Relaxed structures from a DFT study of HF adsorbed on Mo(110) precovered with 6.2 O per nm²

They can include metastable forms and reference structures, such as a clean host or a free molecule. Learned potentials proposed many of the starting structures, and made any amorphous part.

A slab (FHMo64O7), relaxed in rev-vdW-DF2 with the first 32 atoms held:
73
Lattice="10.9074 0 0 -3.6358 10.2836 0 0 0 22.5" pbc="T T F"
Mo 0 0 6
Mo 2.727 0 6
Mo 5.454 0 6
Mo 8.181 0 6
Mo -0.909 2.571 6
Mo 1.818 2.571 6
Mo 4.545 2.571 6
Mo 7.272 2.571 6
Mo -1.818 5.142 6
Mo 0.909 5.142 6
Mo 3.636 5.142 6
Mo 6.363 5.142 6
Mo -2.727 7.713 6
Mo 0 7.713 6
Mo 2.727 7.713 6
Mo 5.454 7.713 6
Mo 0.909 1.285 8.226
Mo 3.636 1.285 8.226
Mo 6.363 1.285 8.226
Mo 9.089 1.285 8.226
Mo 0 3.856 8.226
Mo 2.727 3.856 8.226
Mo 5.454 3.856 8.226
Mo 8.181 3.856 8.226
Mo -0.909 6.427 8.226
Mo 1.818 6.427 8.226
Mo 4.545 6.427 8.226
Mo 7.272 6.427 8.226
Mo -1.818 8.998 8.226
Mo 0.909 8.998 8.226
Mo 3.636 8.998 8.226
Mo 6.363 8.998 8.226
Mo 1.825 2.563 10.442
Mo 4.554 2.563 10.437
Mo 7.269 2.584 10.407
Mo 9.989 2.562 10.449
Mo -0.016 7.713 10.429
Mo 5.445 7.72 10.432
Mo 0.004 0.001 10.489
Mo 2.721 0.017 10.499
Mo 5.445 0.016 10.48
Mo -1.812 5.134 10.498
Mo 0.91 5.13 10.491
Mo 3.644 5.128 10.498
Mo 6.37 5.133 10.49
Mo 2.719 7.721 10.48
Mo 8.171 7.717 10.461
Mo 4.532 10.28 10.487
Mo 6.342 1.336 12.64
Mo 9.006 1.355 12.59
Mo 1.677 6.484 12.646
Mo 7.165 6.521 12.648
Mo 0.917 8.934 12.638
Mo 0.848 1.337 12.698
Mo 3.579 1.321 12.718
Mo 0.118 3.845 12.692
Mo 2.841 3.808 12.704
Mo 5.566 3.822 12.69
Mo 8.285 3.834 12.705
Mo -0.972 6.484 12.682
Mo 4.485 6.484 12.672
Mo -1.76 8.935 12.659
Mo 3.72 8.883 12.686
Mo 6.32 9.024 12.697
O 2.205 0.287 13.83
O 10.336 0.369 13.819
O 1.484 4.849 13.837
O -1.275 4.872 13.838
O 4.192 4.875 13.825
O 6.915 4.876 13.815
O 5.071 0.245 13.874
H 2.411 9.868 14.742
F 3.239 9.303 14.914

A slab (FHMo64O7), relaxed in rev-vdW-DF2 with the first 32 atoms held:
73
Lattice="10.9074 0 0 -3.6358 10.2836 0 0 0 22.5" pbc="T T F"
Mo 0 0 6
Mo 2.727 0 6
Mo 5.454 0 6
Mo 8.181 0 6
Mo -0.909 2.571 6
Mo 1.818 2.571 6
Mo 4.545 2.571 6
Mo 7.272 2.571 6
Mo -1.818 5.142 6
Mo 0.909 5.142 6
Mo 3.636 5.142 6
Mo 6.363 5.142 6
Mo -2.727 7.713 6
Mo 0 7.713 6
Mo 2.727 7.713 6
Mo 5.454 7.713 6
Mo 0.909 1.285 8.226
Mo 3.636 1.285 8.226
Mo 6.363 1.285 8.226
Mo 9.089 1.285 8.226
Mo 0 3.856 8.226
Mo 2.727 3.856 8.226
Mo 5.454 3.856 8.226
Mo 8.181 3.856 8.226
Mo -0.909 6.427 8.226
Mo 1.818 6.427 8.226
Mo 4.545 6.427 8.226
Mo 7.272 6.427 8.226
Mo -1.818 8.998 8.226
Mo 0.909 8.998 8.226
Mo 3.636 8.998 8.226
Mo 6.363 8.998 8.226
Mo 1.797 2.588 10.413
Mo 4.534 2.563 10.442
Mo 7.287 2.557 10.446
Mo -0.001 7.716 10.426
Mo 5.42 7.715 10.423
Mo 2.717 0 10.469
Mo 5.457 0.002 10.488
Mo 8.177 0.016 10.513
Mo 10.882 0.019 10.483
Mo -0.905 2.569 10.454
Mo -1.81 5.138 10.495
Mo 0.913 5.136 10.493
Mo 3.635 5.13 10.499
Mo 6.362 5.13 10.486
Mo 2.717 7.716 10.463
Mo 8.17 7.729 10.478
Mo 0.927 1.315 12.624
Mo 3.559 1.365 12.576
Mo 7.102 6.476 12.63
Mo -1.766 8.949 12.623
Mo 6.287 1.336 12.703
Mo 0.101 3.83 12.697
Mo 2.825 3.848 12.702
Mo 8.296 3.812 12.715
Mo 5.554 3.851 12.681
Mo -0.962 6.497 12.673
Mo 1.688 6.528 12.652
Mo 4.478 6.496 12.683
Mo 6.392 8.919 12.675
Mo 0.845 9.016 12.691
Mo 3.708 8.953 12.661
Mo 8.992 1.397 12.798
O 7.623 0.278 13.841
O 4.867 0.377 13.812
O -1.278 4.893 13.829
O 1.457 4.872 13.822
O 4.174 4.879 13.837
O 6.929 4.85 13.831
O -3.178 9.936 13.861
H 10.552 0.468 14.794
F 9.863 1.173 14.998

A slab (FHMo64O7), relaxed in rev-vdW-DF2 with the first 32 atoms held:
73
Lattice="10.9074 0 0 -3.6358 10.2836 0 0 0 22.5" pbc="T T F"
Mo 0 0 6
Mo 2.727 0 6
Mo 5.454 0 6
Mo 8.181 0 6
Mo -0.909 2.571 6
Mo 1.818 2.571 6
Mo 4.545 2.571 6
Mo 7.272 2.571 6
Mo -1.818 5.142 6
Mo 0.909 5.142 6
Mo 3.636 5.142 6
Mo 6.363 5.142 6
Mo -2.727 7.713 6
Mo 0 7.713 6
Mo 2.727 7.713 6
Mo 5.454 7.713 6
Mo 0.909 1.285 8.226
Mo 3.636 1.285 8.226
Mo 6.363 1.285 8.226
Mo 9.089 1.285 8.226
Mo 0 3.856 8.226
Mo 2.727 3.856 8.226
Mo 5.454 3.856 8.226
Mo 8.181 3.856 8.226
Mo -0.909 6.427 8.226
Mo 1.818 6.427 8.226
Mo 4.545 6.427 8.226
Mo 7.272 6.427 8.226
Mo -1.818 8.998 8.226
Mo 0.909 8.998 8.226
Mo 3.636 8.998 8.226
Mo 6.363 8.998 8.226
Mo -0.894 2.577 10.435
Mo 1.798 2.587 10.418
Mo 4.533 2.562 10.448
Mo 7.274 2.558 10.43
Mo -0.002 7.708 10.437
Mo 5.42 7.72 10.428
Mo 2.721 -0.001 10.47
Mo 8.178 0.014 10.498
Mo 10.89 0.019 10.477
Mo -1.812 5.137 10.511
Mo 0.903 5.142 10.503
Mo 3.632 5.133 10.502
Mo 6.358 5.127 10.485
Mo 2.715 7.718 10.463
Mo 8.169 7.721 10.484
Mo 1.819 10.28 10.495
Mo 3.558 1.366 12.582
Mo 7.092 6.48 12.617
Mo -1.768 8.976 12.599
Mo 0.897 1.316 12.66
Mo 6.302 1.348 12.706
Mo 9 1.356 12.671
Mo 0.091 3.811 12.702
Mo 2.815 3.845 12.709
Mo 5.554 3.849 12.687
Mo 8.279 3.817 12.693
Mo -0.925 6.548 12.733
Mo 1.688 6.522 12.655
Mo 4.468 6.5 12.691
Mo 6.391 8.918 12.704
Mo 0.873 9.036 12.688
Mo 3.709 8.95 12.668
O 7.732 0.306 13.832
O 4.89 0.388 13.816
O 1.449 4.866 13.832
O 4.173 4.877 13.839
O 6.93 4.857 13.829
O -3.197 9.951 13.804
O -1.293 4.794 13.879
H -1.205 5.827 15.01
F -1.05 6.801 15.139

A slab (FHMo64O7), relaxed in rev-vdW-DF2 with the first 32 atoms held:
73
Lattice="10.9074 0 0 -3.6358 10.2836 0 0 0 22.5" pbc="T T F"
Mo 0 0 6
Mo 2.727 0 6
Mo 5.454 0 6
Mo 8.181 0 6
Mo -0.909 2.571 6
Mo 1.818 2.571 6
Mo 4.545 2.571 6
Mo 7.272 2.571 6
Mo -1.818 5.142 6
Mo 0.909 5.142 6
Mo 3.636 5.142 6
Mo 6.363 5.142 6
Mo -2.727 7.713 6
Mo 0 7.713 6
Mo 2.727 7.713 6
Mo 5.454 7.713 6
Mo 0.909 1.285 8.226
Mo 3.636 1.285 8.226
Mo 6.363 1.285 8.226
Mo 9.089 1.285 8.226
Mo 0 3.856 8.226
Mo 2.727 3.856 8.226
Mo 5.454 3.856 8.226
Mo 8.181 3.856 8.226
Mo -0.909 6.427 8.226
Mo 1.818 6.427 8.226
Mo 4.545 6.427 8.226
Mo 7.272 6.427 8.226
Mo -1.818 8.998 8.226
Mo 0.909 8.998 8.226
Mo 3.636 8.998 8.226
Mo 6.363 8.998 8.226
Mo -0.896 2.577 10.439
Mo 1.793 2.581 10.414
Mo 4.533 2.562 10.444
Mo 7.283 2.566 10.434
Mo -0.001 7.715 10.425
Mo 5.418 7.715 10.44
Mo 2.72 0.001 10.472
Mo 5.461 0.002 10.489
Mo 8.179 0.011 10.498
Mo 10.886 0.015 10.481
Mo -1.813 5.139 10.498
Mo 0.912 5.136 10.491
Mo 3.634 5.133 10.513
Mo 6.35 5.133 10.496
Mo 2.717 7.709 10.469
Mo 8.167 7.73 10.478
Mo 3.557 1.356 12.576
Mo 1.68 6.515 12.642
Mo 7.103 6.489 12.628
Mo -1.757 8.952 12.617
Mo 3.711 8.973 12.649
Mo 0.902 1.307 12.662
Mo 6.289 1.355 12.708
Mo 9 1.376 12.679
Mo 0.09 3.82 12.704
Mo 2.807 3.833 12.696
Mo 5.558 3.843 12.683
Mo 8.285 3.833 12.706
Mo -0.961 6.501 12.676
Mo 4.491 6.542 12.749
Mo 6.402 8.939 12.699
Mo 0.855 9.017 12.696
O 7.723 0.316 13.825
O 4.885 0.377 13.815
O -1.289 4.896 13.83
O 1.455 4.864 13.826
O 6.921 4.863 13.837
O -3.194 9.956 13.81
O 4.168 4.777 13.887
H 4.317 5.796 15.04
F 4.487 6.765 15.175

A slab (FHMo64O7), relaxed in rev-vdW-DF2 with the first 32 atoms held:
73
Lattice="10.9074 0 0 -3.6358 10.2836 0 0 0 22.5" pbc="T T F"
Mo 0 0 6
Mo 2.727 0 6
Mo 5.454 0 6
Mo 8.181 0 6
Mo -0.909 2.571 6
Mo 1.818 2.571 6
Mo 4.545 2.571 6
Mo 7.272 2.571 6
Mo -1.818 5.142 6
Mo 0.909 5.142 6
Mo 3.636 5.142 6
Mo 6.363 5.142 6
Mo -2.727 7.713 6
Mo 0 7.713 6
Mo 2.727 7.713 6
Mo 5.454 7.713 6
Mo 0.909 1.285 8.226
Mo 3.636 1.285 8.226
Mo 6.363 1.285 8.226
Mo 9.089 1.285 8.226
Mo 0 3.856 8.226
Mo 2.727 3.856 8.226
Mo 5.454 3.856 8.226
Mo 8.181 3.856 8.226
Mo -0.909 6.427 8.226
Mo 1.818 6.427 8.226
Mo 4.545 6.427 8.226
Mo 7.272 6.427 8.226
Mo -1.818 8.998 8.226
Mo 0.909 8.998 8.226
Mo 3.636 8.998 8.226
Mo 6.363 8.998 8.226
Mo 1.806 2.563 10.444
Mo 4.556 2.558 10.443
Mo 9.976 2.587 10.417
Mo -2.726 7.715 10.424
Mo 2.693 7.719 10.425
Mo 2.733 0.003 10.492
Mo 5.449 0.014 10.512
Mo 8.155 0.021 10.481
Mo 10.898 0.003 10.468
Mo 7.28 2.569 10.455
Mo -1.814 5.134 10.493
Mo 0.907 5.131 10.499
Mo 3.633 5.131 10.487
Mo 6.371 5.138 10.495
Mo -0.012 7.715 10.465
Mo 5.442 7.729 10.477
Mo 0.83 1.365 12.575
Mo 4.372 6.487 12.625
Mo 6.423 8.948 12.611
Mo 3.564 1.342 12.707
Mo 9.095 1.301 12.655
Mo 0.093 3.846 12.704
Mo 2.827 3.848 12.684
Mo 5.561 3.831 12.706
Mo 8.277 3.83 12.7
Mo -1.045 6.527 12.653
Mo 1.748 6.502 12.688
Mo 7.227 6.499 12.675
Mo 0.986 8.943 12.663
Mo 3.668 8.933 12.69
Mo -1.877 9.02 12.695
Mo 6.281 1.419 12.753
O 2.144 0.383 13.814
O -1.273 4.869 13.824
O 1.445 4.881 13.835
O 4.196 4.859 13.83
O 6.894 4.897 13.83
O 4.995 9.944 13.794
O 4.896 0.274 13.896
H 5.799 0.811 15.009
F 6.616 1.373 15.111
